Relaxed surfaces of Ni2Sn (I4/mmm)

Miller indices refer to the conventional cell with roughly a = 3.7 Å, c = 12.2 Å. A slab's termination, or an adsorbate's site, needn't be the most stable one. Unless it was free, the lattice is the bulk crystal's, which may come from another functional.

A (001) slab (8 Ni and 4 Sn atoms), relaxed in r2SCAN:
12
Lattice="3.738 0 0 0 3.738 0 0 0 24.2" pbc="T T F"
Sn 0 0 7.162
Ni 1.869 1.869 7.437
Ni 1.869 0 9.056
Ni 0 1.869 9.056
Ni 1.869 1.869 10.629
Sn 0 0 10.992
Sn 1.869 1.869 13.208
Ni 0 0 13.571
Ni 1.869 0 15.144
Ni 0 1.869 15.144
Ni 0 0 16.763
Sn 1.869 1.869 17.038

A (001) slab with H added as an adsorbate (1 H, 16 Ni and 8 Sn atoms), relaxed in r2SCAN with the first 16 atoms held:
25
Lattice="3.738 3.738 0 -3.738 3.738 0 0 0 24.2" pbc="T T F"
Sn 0 0 5.912
Sn 0 3.738 5.912
Ni -1.869 1.869 6.187
Ni 1.869 1.869 6.187
Ni 0 1.869 7.806
Ni -1.869 3.738 7.806
Ni 1.869 3.738 7.806
Ni 0 5.607 7.806
Ni -1.869 1.869 9.379
Ni 1.869 1.869 9.379
Sn 0 0 9.742
Sn 0 3.738 9.742
Sn -1.869 1.869 11.958
Sn 1.869 1.869 11.958
Ni 0 0 12.321
Ni 0 3.738 12.321
Ni 0 1.837 13.898
Ni -1.901 3.738 13.898
Ni 1.901 3.738 13.898
Ni 0 5.639 13.898
Ni 0 3.738 15.444
Ni 0.001 0.001 15.728
Sn -1.869 1.869 15.79
Sn 1.87 1.87 15.79
H 3.732 3.732 17.213

A (001) slab with CO added as an adsorbate (1 C, 16 Ni, 1 O and 8 Sn atoms), relaxed in r2SCAN with the first 16 atoms held:
26
Lattice="3.738 3.738 0 -3.738 3.738 0 0 0 24.2" pbc="T T F"
Sn 0 0 5.912
Sn 0 3.738 5.912
Ni -1.869 1.869 6.187
Ni 1.869 1.869 6.187
Ni 0 1.869 7.806
Ni -1.869 3.738 7.806
Ni 1.869 3.738 7.806
Ni 0 5.607 7.806
Ni -1.869 1.869 9.379
Ni 1.869 1.869 9.379
Sn 0 0 9.742
Sn 0 3.738 9.742
Sn -1.869 1.869 11.958
Sn 1.869 1.869 11.958
Ni 0 0 12.321
Ni 0 3.738 12.321
Ni 0 1.823 13.904
Ni -1.914 3.737 13.904
Ni 1.914 3.737 13.904
Ni 0 5.652 13.904
Ni 0 3.737 15.441
Sn 1.868 1.867 15.729
Sn 1.87 5.605 15.729
Ni 0 7.472 15.849
C -0.001 7.463 17.608
O 0 7.454 18.754

A (001) slab (16 Ni and 8 Sn atoms), relaxed in HSE06+D4 with the first 16 atoms held:
24
Lattice="3.738 3.738 0 -3.738 3.738 0 0 0 24.2" pbc="T T F"
Sn 0 0 5.912
Sn 0 3.738 5.912
Ni -1.869 1.869 6.187
Ni 1.869 1.869 6.187
Ni 0 1.869 7.806
Ni -1.869 3.738 7.806
Ni 1.869 3.738 7.806
Ni 0 5.607 7.806
Ni -1.869 1.869 9.379
Ni 1.869 1.869 9.379
Sn 0 0 9.742
Sn 0 3.738 9.742
Sn -1.869 1.869 11.958
Sn 1.869 1.869 11.958
Ni 0 0 12.321
Ni 0 3.738 12.321
Ni 0 1.869 13.89
Ni -1.869 3.738 13.89
Ni 1.869 3.738 13.89
Ni 0 5.607 13.89
Ni 0 0 15.615
Ni 0 3.738 15.615
Sn -1.869 1.869 15.695
Sn 1.869 1.869 15.695

A (001) slab with H added as an adsorbate (1 H, 16 Ni and 8 Sn atoms), relaxed in HSE06+D4 with the first 16 atoms held:
25
Lattice="3.738 3.738 0 -3.738 3.738 0 0 0 24.2" pbc="T T F"
Sn 0 0 5.912
Sn 0 3.738 5.912
Ni -1.869 1.869 6.187
Ni 1.869 1.869 6.187
Ni 0 1.869 7.806
Ni -1.869 3.738 7.806
Ni 1.869 3.738 7.806
Ni 0 5.607 7.806
Ni -1.869 1.869 9.379
Ni 1.869 1.869 9.379
Sn 0 0 9.742
Sn 0 3.738 9.742
Sn -1.869 1.869 11.958
Sn 1.869 1.869 11.958
Ni 0 0 12.321
Ni 0 3.738 12.321
Ni 0 1.848 13.889
Ni -1.89 3.738 13.889
Ni 1.89 3.738 13.889
Ni 0 5.628 13.889
Ni -0.001 3.737 15.543
Sn -1.869 1.869 15.71
Sn 1.871 1.871 15.71
Ni 0.001 0.001 15.772
H 3.728 3.728 17.238

A (001) slab with CO added as an adsorbate (1 C, 16 Ni, 1 O and 8 Sn atoms), relaxed in HSE06+D4 with the first 16 atoms held:
26
Lattice="3.738 3.738 0 -3.738 3.738 0 0 0 24.2" pbc="T T F"
Sn 0 0 5.912
Sn 0 3.738 5.912
Ni -1.869 1.869 6.187
Ni 1.869 1.869 6.187
Ni 0 1.869 7.806
Ni -1.869 3.738 7.806
Ni 1.869 3.738 7.806
Ni 0 5.607 7.806
Ni -1.869 1.869 9.379
Ni 1.869 1.869 9.379
Sn 0 0 9.742
Sn 0 3.738 9.742
Sn -1.869 1.869 11.958
Sn 1.869 1.869 11.958
Ni 0 0 12.321
Ni 0 3.738 12.321
Ni 0 1.83 13.891
Ni -1.908 3.738 13.891
Ni 1.908 3.738 13.891
Ni 0 5.646 13.891
Ni 0 3.738 15.497
Sn -1.869 1.869 15.649
Sn 1.869 1.869 15.649
Ni 0 0 15.879
C 0 0 17.63
O 0 0.001 18.769
